Relaxed structures from a DFT study of these cases:
- cleavage on the (111) plane of TiC (Fm-3m)
- the (111) surface of TiC (Fm-3m)

They can include metastable forms, forms that only their symmetry keeps from distorting, and reference structures, such as a clean host or a free molecule. Many lattices were held, and may come from another functional. Learned potentials proposed many of the starting structures, and made any amorphous part.

A slab (7 C and 7 Ti atoms), relaxed in r2SCAN with the first 4 atoms held:
14
Lattice="3.0599 0 0 1.53 2.65 0 0 0 28.7" pbc="T T F"
C 3.06 1.767 12.496
Ti 1.53 0.883 13.745
C 0 0 14.994
Ti 3.06 1.767 16.244
Ti 1.53 0.883 6.402
C 0 0 7.426
Ti 3.06 1.767 8.82
C 1.53 0.883 9.994
Ti 0 0 11.268
C 1.53 0.883 17.507
Ti 0 0 18.737
C 3.06 1.767 19.992
Ti 1.53 0.883 21.248
C 0 0 22.341

A slab (7 C and 7 Ti atoms), relaxed in r2SCAN with the first 4 atoms held:
14
Lattice="3.0599 0 0 1.53 2.65 0 0 0 28.7" pbc="T T F"
C 3.059 1.768 12.496
Ti 1.529 0.884 13.745
C 3.059 0.001 14.994
Ti 3.059 1.768 16.244
Ti 1.529 0.884 6.393
C 3.059 0.001 7.421
Ti 3.059 1.768 8.813
C 1.529 0.884 9.991
Ti 3.059 0.001 11.265
C 1.529 0.884 17.513
Ti 3.059 0.001 18.724
C 3.059 1.768 20.046
Ti 1.529 0.884 21.156
C 3.059 1.768 21.691

A slab (7 C and 7 Ti atoms, net moment 1.6 μB), relaxed in r2SCAN with the first 4 atoms held:
14
Lattice="3.0599 0 0 1.53 2.65 0 0 0 28.7" pbc="T T F"
C 3.059 1.768 12.496
Ti 1.529 0.884 13.745
C 3.059 0.001 14.994
Ti 3.059 1.768 16.244
Ti 1.529 0.884 6.384
C 3.059 0.001 7.441
Ti 3.059 1.768 8.808
C 1.529 0.884 9.991
Ti 3.059 0.001 11.264
C 1.529 0.884 17.514
Ti 3.059 0.001 18.726
C 3.059 1.768 20.047
Ti 1.529 0.884 21.156
C 3.059 1.768 21.694

A slab (28 C and 28 Ti atoms, net moment 6.5 μB), relaxed in r2SCAN with the first 16 atoms held:
56
Lattice="6.1198 0 0 3.0599 5.2999 0 0 0 28.7" pbc="T T F"
C 3.059 1.768 12.496
C 6.119 1.768 12.496
C 4.589 4.418 12.496
C 7.649 4.418 12.496
Ti 1.529 0.884 13.745
Ti 4.589 0.884 13.745
Ti 3.059 3.534 13.745
Ti 6.119 3.534 13.745
C 3.059 0.001 14.994
C 6.119 0.001 14.994
C 4.589 2.651 14.994
C 7.649 2.651 14.994
Ti 3.059 1.768 16.244
Ti 6.119 1.768 16.244
Ti 4.589 4.418 16.244
Ti 7.649 4.418 16.244
Ti 1.529 0.884 6.382
Ti 4.589 0.884 6.382
Ti 3.059 3.534 6.382
Ti 6.119 3.534 6.382
C 3.059 0.001 7.438
C 6.119 0.001 7.438
C 4.589 2.651 7.438
C 7.649 2.651 7.438
Ti 3.059 1.768 8.807
Ti 6.119 1.768 8.807
Ti 4.589 4.418 8.807
Ti 7.649 4.418 8.807
C 1.529 0.884 9.99
C 4.589 0.884 9.99
C 3.059 3.534 9.99
C 6.119 3.534 9.99
Ti 3.059 0.001 11.264
Ti 6.119 0.001 11.264
Ti 4.589 2.651 11.264
Ti 7.649 2.651 11.264
C 1.529 0.884 17.514
C 4.589 0.884 17.514
C 3.059 3.534 17.514
C 6.119 3.534 17.514
Ti 3.059 0.001 18.725
Ti 6.119 0.001 18.725
Ti 4.589 2.651 18.725
Ti 7.649 2.651 18.725
C 3.059 1.768 20.047
C 6.119 1.768 20.047
C 4.589 4.418 20.047
C 7.649 4.418 20.047
Ti 1.529 0.884 21.156
Ti 4.589 0.884 21.156
Ti 3.059 3.534 21.156
Ti 6.119 3.534 21.156
C 3.059 1.768 21.693
C 6.119 1.768 21.693
C 4.589 4.418 21.693
C 7.649 4.418 21.693

A slab (28 C and 28 Ti atoms), relaxed in r2SCAN with the first 12 atoms held:
56
Lattice="6.1198 0 0 3.0599 5.2999 0 0 0 30" pbc="T T F"
C 3.059 0.001 13.744
C 6.119 0.001 13.744
C 4.589 2.651 13.744
C 7.649 2.651 13.744
Ti 3.059 1.768 14.994
Ti 6.119 1.768 14.994
Ti 4.589 4.418 14.994
Ti 7.649 4.418 14.994
C 1.529 0.884 16.243
C 4.589 0.884 16.243
C 3.059 3.534 16.243
C 6.119 3.534 16.243
C 4.589 1 6.284
C 4.589 2.35 6.308
Ti 4.589 4.22 7.555
Ti 7.649 4.595 7.626
Ti 3.108 1.769 7.685
Ti 6.071 1.769 7.685
C 1.529 0.836 8.586
C 3.041 3.56 8.668
C 6.138 3.56 8.668
C 4.589 0.886 8.863
Ti 4.589 2.638 10.102
Ti 7.649 2.668 10.058
Ti 3.07 5.29 10.07
Ti 6.109 5.29 10.07
C 3.051 1.771 11.241
C 6.128 1.771 11.241
C 7.649 4.408 11.241
C 4.589 4.421 11.252
Ti 1.529 0.885 12.522
Ti 4.589 0.879 12.536
Ti 3.058 3.533 12.528
Ti 6.12 3.533 12.528
Ti 3.058 0.003 17.459
Ti 6.12 0.003 17.459
Ti 7.649 2.65 17.466
Ti 4.589 2.657 17.451
C 3.051 1.765 18.746
C 6.128 1.765 18.746
C 4.589 4.427 18.746
C 7.649 4.414 18.735
Ti 1.529 0.867 19.929
Ti 4.589 0.898 19.885
Ti 3.049 3.545 19.917
Ti 6.13 3.545 19.917
C 4.589 2.649 21.124
C 3.078 5.275 21.319
C 6.101 5.275 21.319
C 7.649 2.699 21.401
Ti 3.108 1.766 22.302
Ti 6.071 1.766 22.302
Ti 4.589 4.24 22.361
Ti 7.649 4.615 22.432
C 4.589 1.186 23.68
C 4.589 2.536 23.704

A slab (28 C and 28 Ti atoms), relaxed in r2SCAN with the first 12 atoms held:
56
Lattice="6.1198 0 0 3.0599 5.2999 0 0 0 30" pbc="T T F"
C 0 0 13.745
C 3.06 0 13.745
C 1.53 2.65 13.745
C 4.59 2.65 13.745
Ti 3.06 1.767 14.994
Ti 6.12 1.767 14.994
Ti 4.59 4.417 14.994
Ti 7.65 4.417 14.994
C 1.53 0.883 16.244
C 4.59 0.883 16.244
C 3.06 3.533 16.244
C 6.12 3.533 16.244
C 1.53 0.338 6.015
C 0.226 0.08 6.263
C 2.833 0.078 6.264
Ti 7.649 4.541 7.42
Ti 2.986 1.717 7.644
Ti 6.193 1.717 7.644
Ti 4.589 4.401 7.719
C 4.589 0.902 8.649
C 3.028 3.522 8.696
C 6.151 3.522 8.696
C 1.529 0.875 8.809
Ti 4.589 2.644 10.059
Ti 7.649 2.671 10.054
Ti 3.051 5.286 10.079
Ti 6.127 5.286 10.079
C 3.066 1.764 11.246
C 6.113 1.764 11.246
C 4.59 4.413 11.249
C 7.65 4.415 11.242
Ti 1.53 0.883 12.525
Ti 4.59 0.885 12.527
Ti 3.062 3.53 12.53
Ti 6.117 3.53 12.529
Ti 0 0.001 17.461
Ti 3.06 0.005 17.459
Ti 1.534 2.648 17.459
Ti 4.587 2.648 17.459
C 3.06 1.768 18.745
C 6.121 1.765 18.746
C 4.588 4.419 18.747
C 7.653 4.419 18.747
Ti 1.525 0.882 19.923
Ti 4.597 0.882 19.923
Ti 3.061 3.542 19.922
Ti 6.121 3.536 19.871
C 3.061 0.024 21.263
C 1.549 2.641 21.263
C 4.572 2.641 21.263
C 0.001 0.002 21.398
Ti 3.061 1.77 22.302
Ti 6.121 1.871 22.377
Ti 4.679 4.368 22.378
Ti 7.562 4.368 22.378
C 6.121 3.535 23.491

A slab (28 C and 28 Ti atoms, net moment 1.4 μB), relaxed in r2SCAN with the first 12 atoms held:
56
Lattice="6.1198 0 0 3.0599 5.2999 0 0 0 30" pbc="T T F"
C 3.059 0.001 13.744
C 6.119 0.001 13.744
C 4.589 2.651 13.744
C 7.649 2.651 13.744
Ti 3.059 1.768 14.994
Ti 6.119 1.768 14.994
Ti 4.589 4.418 14.994
Ti 7.649 4.418 14.994
C 1.529 0.884 16.243
C 4.589 0.884 16.243
C 3.059 3.534 16.243
C 6.119 3.534 16.243
C 4.589 1.008 6.282
C 4.589 2.354 6.308
Ti 4.589 4.226 7.563
Ti 7.649 4.586 7.613
Ti 3.095 1.771 7.681
Ti 6.084 1.771 7.681
C 1.529 0.831 8.606
C 3.044 3.557 8.669
C 6.135 3.557 8.669
C 4.589 0.884 8.855
Ti 4.589 2.634 10.1
Ti 7.649 2.664 10.059
Ti 3.07 5.289 10.064
Ti 6.109 5.289 10.064
C 3.051 1.769 11.242
C 6.127 1.769 11.242
C 7.649 4.405 11.241
C 4.589 4.418 11.252
Ti 1.529 0.883 12.52
Ti 4.589 0.877 12.536
Ti 3.058 3.532 12.527
Ti 6.12 3.532 12.527
Ti 3.058 0.003 17.461
Ti 6.12 0.003 17.461
Ti 4.589 2.658 17.452
Ti 7.649 2.652 17.467
C 3.051 1.766 18.745
C 6.127 1.766 18.745
C 4.589 4.43 18.747
C 7.649 4.418 18.735
Ti 1.529 0.871 19.928
Ti 4.589 0.901 19.888
Ti 3.049 3.546 19.923
Ti 6.13 3.546 19.923
C 4.589 2.652 21.132
C 3.075 5.279 21.318
C 6.103 5.279 21.318
C 7.649 2.705 21.381
Ti 3.095 1.765 22.307
Ti 6.084 1.765 22.307
Ti 4.589 4.249 22.375
Ti 7.649 4.609 22.425
C 4.589 1.181 23.68
C 4.589 2.527 23.705
